Relaxed surfaces of OSc2S (P63/mmc)

Miller indices refer to the conventional cell with roughly a = 3.4 Å, c = 11.3 Å. A slab's termination, or an adsorbate's site, needn't be the most stable one. Unless it was free, the lattice is the bulk crystal's, which may come from another functional.

A (0001) slab (2 O, 2 S and 4 Sc atoms), relaxed in r2SCAN+rVV10 with the first 4 atoms held:
8
Lattice="3.3546 0 0 -1.6773 2.9052 0 0 0 25.2591" pbc="T T F"
S 1.677 0.968 10.331
Sc 0 1.937 12.047
O 0 0 13.212
Sc 1.677 0.968 14.377
O 0 0 7.856
Sc 0 1.937 8.493
S 0 1.937 16.092
Sc 1.677 0.968 17.821

A (0001) slab (4 O, 4 S and 8 Sc atoms), relaxed in r2SCAN+rVV10:
16
Lattice="3.3546 0 0 0 5.8104 0 0 0 26.4241" pbc="T T F"
O 0 0.002 7.868
Sc 1.677 4.903 8.537
Sc 0 1.871 8.612
S 0 3.857 10.331
S 1.677 0.986 10.366
Sc 0 1.946 12.042
Sc 1.677 4.832 12.037
O 0 0 13.211
O 1.677 2.905 13.213
Sc 1.677 0.959 14.382
Sc 0 3.883 14.387
S 0 1.919 16.058
S 1.677 4.859 16.093
Sc 1.677 1.034 17.812
Sc 0 3.812 17.887
O 1.677 2.903 18.556

A (10-12) slab (8 O, 8 S and 16 Sc atoms), relaxed in r2SCAN+rVV10:
32
Lattice="3.3546 0 0 0 12.906 0 0 0 25.0922" pbc="T T F"
Sc 1.677 5.27 7.595
S 0 0.729 8.061
Sc 1.677 11.752 8.503
O 0 10.297 8.692
O 1.677 3.797 8.924
S 0 6.861 8.866
Sc 1.677 8.85 9.109
Sc 1.677 1.836 9.723
Sc 0 4.43 10.078
S 1.677 12.412 10.884
Sc 0 10.454 10.961
O 0 2.467 11.154
O 1.677 8.961 11.318
Sc 0 7.498 11.529
S 1.677 5.54 11.655
Sc 0 0.64 12.485
Sc 1.677 3.111 12.607
S 0 11.116 13.438
Sc 1.677 9.158 13.563
O 0 7.696 13.774
O 1.677 1.283 13.938
Sc 1.677 6.203 14.131
S 0 4.244 14.208
Sc 1.677 12.227 15.014
Sc 0 1.914 15.369
Sc 0 7.806 15.983
S 1.677 9.795 16.226
O 0 12.859 16.168
O 1.677 6.36 16.4
Sc 0 4.905 16.589
S 1.677 3.021 17.032
Sc 0 11.387 17.497

A (10-11) slab (16 O, 16 S and 32 Sc atoms), relaxed in r2SCAN+rVV10:
64
Lattice="3.3546 0 0 0 23.7693 0 0 0 26.1682" pbc="T T F"
S 0 14.253 7.528
S 1.677 2.399 7.564
O 0 5.581 7.885
Sc 0 0.671 8.414
Sc 1.677 12.554 8.375
Sc 1.677 6.381 8.611
Sc 0 18.241 8.705
Sc 0 3.816 8.919
O 0 11.176 8.919
Sc 1.677 15.704 8.917
O 1.677 23.087 8.936
Sc 1.677 9.876 9.586
Sc 0 21.779 9.624
S 0 7.937 9.931
S 1.677 19.832 9.881
O 1.677 4.841 10.168
O 0 16.649 10.236
S 0 1.847 10.596
S 1.677 13.719 10.558
Sc 0 11.84 11.094
Sc 1.677 23.736 11.124
Sc 1.677 17.65 11.359
Sc 0 5.768 11.454
O 1.677 10.436 11.715
O 0 22.337 11.737
Sc 1.677 3.299 11.897
Sc 0 15.149 11.88
Sc 0 9.075 12.302
Sc 1.677 20.957 12.295
S 1.677 7.185 12.797
S 0 19.051 12.758
O 1.677 16.059 13.036
O 0 4.159 13.132
S 1.677 1.167 13.411
S 0 13.033 13.371
Sc 1.677 11.144 13.866
Sc 0 23.031 13.873
Sc 1.677 5.069 14.289
Sc 0 16.92 14.272
O 1.677 21.651 14.432
O 0 9.782 14.453
Sc 1.677 14.45 14.714
Sc 0 2.568 14.809
Sc 0 20.251 15.044
Sc 1.677 8.378 15.075
S 0 6.499 15.611
S 1.677 18.372 15.572
O 1.677 3.569 15.933
O 0 15.377 16
S 1.677 12.282 16.237
S 0 0.386 16.287
Sc 1.677 22.209 16.544
Sc 0 10.342 16.582
O 1.677 9.042 17.249
Sc 1.677 16.403 17.249
O 0 20.9 17.232
Sc 0 4.514 17.252
Sc 1.677 1.977 17.463
Sc 0 13.838 17.558
Sc 0 7.665 17.793
Sc 1.677 19.547 17.754
O 1.677 14.637 18.284
S 1.677 5.966 18.64
S 0 17.82 18.605

A (10-10) slab (8 O, 8 S and 16 Sc atoms), relaxed in r2SCAN+rVV10:
32
Lattice="3.3546 0 0 0 11.5241 0 0 0 27.4892" pbc="T T F"
S 1.677 2.881 7.406
Sc 0 1.312 8.592
Sc 0 4.45 8.592
O 1.677 0.105 9.408
O 1.677 5.657 9.408
Sc 0 6.796 10.368
Sc 0 10.49 10.368
S 0 2.881 10.504
S 1.677 8.643 11.093
Sc 1.677 1.175 11.412
Sc 1.677 4.587 11.412
O 0 0.003 12.349
O 0 5.759 12.349
Sc 1.677 6.944 13.193
Sc 1.677 10.342 13.193
S 1.677 2.881 13.358
S 0 8.643 14.131
Sc 0 1.182 14.296
Sc 0 4.58 14.296
O 1.677 5.765 15.14
O 1.677 11.521 15.14
Sc 0 6.937 16.077
Sc 0 10.349 16.077
S 0 2.881 16.396
S 1.677 8.643 16.985
Sc 1.677 1.034 17.121
Sc 1.677 4.728 17.121
O 0 5.867 18.081
O 0 11.419 18.081
Sc 1.677 7.074 18.897
Sc 1.677 10.212 18.897
S 0 8.643 20.083

A (10-13) slab (20 O, 20 S and 40 Sc atoms), relaxed in r2SCAN+rVV10:
80
Lattice="3.3546 0 0 0 28.8974 0 0 0 26.4857" pbc="T T F"
O 0 4.368 7.859
S 1.677 7.638 8.286
Sc 1.677 16.921 8.341
S 0 22.047 8.313
Sc 0 2.45 8.506
S 0 28.813 8.546
O 1.677 10.953 8.618
S 1.677 14.384 8.56
O 0 25.383 8.629
Sc 1.677 5.117 8.736
Sc 0 12.371 8.709
Sc 1.677 26.794 8.725
Sc 0 9.434 8.785
Sc 1.677 23.847 8.785
Sc 0 19.437 8.883
O 1.677 2.871 9.749
O 0 17.268 9.78
Sc 1.677 0.69 10.518
Sc 0 15.168 10.503
S 0 5.716 10.703
S 1.677 20.193 10.715
Sc 1.677 7.679 10.942
O 0 9.162 10.937
Sc 1.677 10.715 10.9
Sc 0 22.122 10.932
O 1.677 23.602 10.936
Sc 0 25.156 10.915
S 0 12.679 11.153
Sc 1.677 17.658 11.191
S 1.677 27.111 11.171
Sc 0 3.133 11.284
O 1.677 15.54 12.042
O 0 1.042 12.093
Sc 1.677 13.467 12.93
S 1.677 3.963 13.037
S 0 18.427 13.012
Sc 0 27.893 12.962
O 1.677 7.439 13.243
Sc 0 8.95 13.18
O 0 21.888 13.243
Sc 1.677 23.4 13.178
Sc 0 5.928 13.306
Sc 1.677 20.375 13.308
S 1.677 10.915 13.449
Sc 0 15.883 13.524
S 0 25.348 13.473
Sc 1.677 1.411 13.555
O 0 13.836 14.393
O 1.677 28.235 14.444
Sc 0 11.745 15.201
S 0 2.199 15.333
S 1.677 16.664 15.315
Sc 1.677 26.117 15.294
O 0 5.716 15.548
Sc 1.677 7.199 15.544
O 1.677 20.173 15.549
Sc 1.677 4.163 15.586
Sc 0 18.62 15.571
Sc 0 21.653 15.553
S 0 9.162 15.783
S 1.677 23.582 15.771
Sc 1.677 14.188 15.968
Sc 0 28.607 15.982
O 1.677 12.007 16.736
O 0 26.508 16.706
Sc 0 24.338 17.603
Sc 0 5.444 17.701
Sc 1.677 9.761 17.75
Sc 1.677 19.928 17.701
Sc 0 2.507 17.777
Sc 1.677 16.981 17.761
S 1.677 0.494 17.926
O 1.677 3.925 17.868
S 0 14.962 17.94
O 0 18.392 17.856
Sc 0 12.428 17.98
Sc 1.677 26.854 18.144
S 1.677 7.24 18.199
S 0 21.728 18.173
O 0 10.51 18.627

A (20-23) slab (16 O, 16 S and 32 Sc atoms), relaxed in r2SCAN+rVV10 with the first 25 atoms held:
64
Lattice="3.3546 0 0 1.6773 24.641 0 0 0 25.996" pbc="T T F"
O 1.677 22.586 10.96
S 1.677 13.131 11.526
Sc 3.355 21.154 11.454
Sc 3.355 5.109 11.598
O 3.355 16.169 11.639
Sc 1.677 2.587 11.68
Sc 3.355 11.184 11.825
S 1.677 19.206 11.753
O 1.677 9.752 12.319
Sc 3.355 8.319 12.812
S 1.677 0.297 12.885
O 3.355 3.334 12.998
Sc 3.355 14.394 13.039
Sc 1.677 16.916 12.957
S 1.677 6.372 13.111
Sc 1.677 22.99 13.184
O 3.355 21.558 13.677
S 3.355 12.104 14.243
Sc 1.677 20.126 14.171
Sc 1.677 4.082 14.316
Sc 3.355 1.56 14.398
O 1.677 15.141 14.357
Sc 1.677 10.156 14.542
S 3.355 18.178 14.47
O 3.355 8.724 15.036
S 1.677 2.213 7.288
Sc 3.355 0.413 7.921
O 3.355 23.614 8.267
S 3.355 14.084 8.662
Sc 3.355 3.493 8.839
Sc 1.677 22.226 8.835
S 3.355 20.373 8.892
Sc 1.677 6.033 8.967
Sc 1.677 12.231 9.237
O 1.677 17.197 9.426
O 3.355 10.796 9.592
Sc 3.355 18.097 10.027
Sc 1.677 9.417 10.143
S 3.355 1.33 10.211
Sc 1.677 15.327 10.194
O 1.677 4.296 10.29
S 3.355 7.452 10.328
Sc 3.355 24.034 10.511
Sc 1.677 7.286 15.488
S 1.677 23.876 15.65
Sc 3.355 15.963 15.712
O 1.677 2.314 15.799
S 3.355 5.351 15.788
Sc 1.677 13.358 15.768
Sc 3.355 21.911 15.867
O 1.677 20.538 16.404
Sc 3.355 19.153 16.738
O 3.355 14.176 16.976
S 1.677 11.016 17.075
Sc 1.677 0.589 17.175
Sc 3.355 3.19 17.194
Sc 3.355 9.057 17.18
S 1.677 17.264 17.381
O 1.677 7.686 17.733
O 3.355 1.308 17.982
Sc 3.355 6.269 18.087
Sc 1.677 14.938 18.315
Sc 3.355 12.515 18.398
S 1.677 4.44 18.707

A (20-21) slab (16 O, 16 S and 32 Sc atoms), relaxed in r2SCAN+rVV10 with the first 27 atoms held:
64
Lattice="3.3546 0 0 1.6773 23.2305 0 0 0 28.1109" pbc="T T F"
S 3.355 13.808 11.774
O 1.677 22.504 11.894
S 1.677 7.97 12.014
Sc 3.355 17.822 12.28
Sc 1.677 11.984 12.52
O 3.355 4.99 12.614
Sc 3.355 21.227 12.709
Sc 1.677 15.389 12.949
S 1.677 2.011 13.215
O 3.355 10.707 13.335
S 1.677 19.403 13.455
Sc 1.677 6.025 13.721
Sc 3.355 0.187 13.961
Sc 1.677 9.43 14.15
O 3.355 16.424 14.055
Sc 3.355 3.592 14.39
S 1.677 13.444 14.656
O 3.355 22.141 14.776
S 3.355 7.606 14.896
Sc 1.677 17.458 15.162
Sc 3.355 11.621 15.402
O 1.677 4.627 15.497
Sc 1.677 20.864 15.591
Sc 3.355 15.026 15.831
S 3.355 1.647 16.097
O 1.677 10.344 16.217
S 3.355 19.04 16.337
S 1.677 2.764 7.404
Sc 3.355 1.041 8.362
S 1.677 13.987 8.747
Sc 3.355 4.193 8.763
O 3.355 22.935 9.017
Sc 1.677 18.111 9.512
O 1.677 5.314 9.744
Sc 3.355 12.37 9.761
Sc 1.677 21.701 9.846
Sc 3.355 15.598 9.956
S 3.355 2.375 10.432
O 1.677 11.05 10.469
S 3.355 19.819 10.487
Sc 3.355 6.319 10.837
Sc 1.677 0.56 11.127
O 1.677 16.726 11.192
Sc 3.355 9.837 11.3
Sc 1.677 3.954 11.556
Sc 3.355 5.663 16.555
Sc 3.355 23.01 16.812
Sc 3.355 9.057 16.984
O 1.677 16.081 17.027
Sc 1.677 3.296 17.274
S 3.355 13.027 17.611
O 1.677 21.789 17.649
S 1.677 7.243 17.68
Sc 3.355 17.267 18.193
Sc 1.677 11.149 18.293
Sc 3.355 20.492 18.344
O 3.355 4.303 18.365
Sc 1.677 14.717 18.752
O 3.355 9.905 19.091
Sc 1.677 5.422 19.348
O 3.355 15.604 19.376
S 1.677 18.844 19.367
Sc 1.677 8.57 19.756
S 3.355 6.847 20.711

A (20-23) slab (32 O, 32 S and 64 Sc atoms), relaxed in r2SCAN+rVV10:
128
Lattice="3.3546 0 0 0 49.282 0 0 0 25.7696" pbc="T T F"
O 0 48.904 7.788
Sc 1.677 47.783 7.95
S 1.677 15.119 7.976
S 0 39.748 7.963
Sc 1.677 4.625 8.103
Sc 0 7.039 8.07
S 1.677 21.276 8.12
Sc 0 23.122 8.051
Sc 0 29.247 8.12
Sc 1.677 31.666 8.081
S 0 45.9 8.101
Sc 0 13.298 8.588
Sc 1.677 37.927 8.578
O 0 18.172 8.699
O 1.677 42.801 8.673
O 1.677 11.891 8.917
O 0 36.52 8.912
S 1.677 2.346 9.165
S 0 26.982 9.162
Sc 1.677 19.055 9.311
Sc 0 43.678 9.293
S 1.677 8.546 9.386
Sc 0 10.504 9.44
S 0 33.176 9.397
Sc 1.677 35.135 9.439
O 0 5.335 9.465
Sc 0 16.339 9.521
O 1.677 29.97 9.483
Sc 1.677 40.97 9.506
Sc 0 0.436 9.646
Sc 1.677 25.064 9.684
O 1.677 48.234 10.064
O 0 23.594 10.194
Sc 1.677 22.17 10.604
Sc 0 46.781 10.634
Sc 1.677 6.17 10.663
Sc 0 30.812 10.679
Sc 0 3.574 10.778
Sc 1.677 28.199 10.779
O 0 41.807 10.846
S 0 14.16 10.914
O 1.677 17.17 10.863
S 1.677 38.797 10.901
S 0 20.226 11.008
S 1.677 44.853 10.979
Sc 1.677 12.235 11.169
Sc 0 36.873 11.163
O 0 10.783 11.606
O 1.677 35.419 11.605
O 1.677 4.361 12.047
Sc 1.677 9.348 11.963
Sc 0 33.983 11.963
S 0 1.331 12.055
S 1.677 25.968 12.068
O 0 29.009 12.059
S 0 7.4 12.176
Sc 0 17.897 12.241
S 1.677 32.039 12.188
Sc 1.677 42.539 12.232
Sc 1.677 15.433 12.386
Sc 0 24.018 12.395
Sc 0 40.073 12.366
Sc 1.677 48.648 12.353
O 1.677 22.592 12.871
O 0 47.221 12.899
Sc 0 5.097 13.384
Sc 0 21.165 13.416
Sc 1.677 29.74 13.403
Sc 1.677 45.795 13.375
Sc 1.677 2.634 13.528
Sc 0 27.274 13.538
S 1.677 13.131 13.594
S 0 37.774 13.582
O 0 16.17 13.723
S 1.677 19.199 13.714
O 1.677 40.803 13.71
S 0 43.845 13.702
Sc 0 11.183 13.807
Sc 1.677 35.83 13.806
O 1.677 9.748 14.164
O 0 34.393 14.164
Sc 0 8.296 14.6
Sc 1.677 32.94 14.606
S 1.677 0.305 14.762
S 0 24.96 14.791
O 0 3.36 14.906
S 1.677 6.37 14.856
O 1.677 28.005 14.924
S 0 31.016 14.869
Sc 1.677 16.957 14.991
Sc 0 41.613 14.99
Sc 0 14.361 15.106
Sc 1.677 23.031 15.135
Sc 1.677 39.001 15.09
Sc 0 47.642 15.166
O 1.677 46.219 15.576
O 0 21.578 15.706
Sc 1.677 20.095 16.124
Sc 0 44.749 16.086
Sc 1.677 4.192 16.248
Sc 1.677 10.027 16.329
O 1.677 15.196 16.305
Sc 0 28.842 16.263
Sc 0 34.678 16.33
O 0 39.843 16.287
S 0 11.984 16.384
S 1.677 36.637 16.373
Sc 0 1.476 16.459
Sc 1.677 26.135 16.477
S 0 18.184 16.604
S 1.677 42.831 16.608
O 0 8.639 16.852
O 1.677 33.293 16.858
O 1.677 2.359 17.071
O 0 27.012 17.096
Sc 1.677 7.232 17.182
Sc 0 31.885 17.191
Sc 1.677 40.566 17.65
S 0 48.536 17.65
Sc 1.677 13.492 17.7
Sc 0 15.906 17.667
S 1.677 23.912 17.669
Sc 0 38.146 17.688
Sc 1.677 46.691 17.719
S 0 5.411 17.794
Sc 0 22.03 17.82
S 1.677 30.065 17.807
O 1.677 20.909 17.981
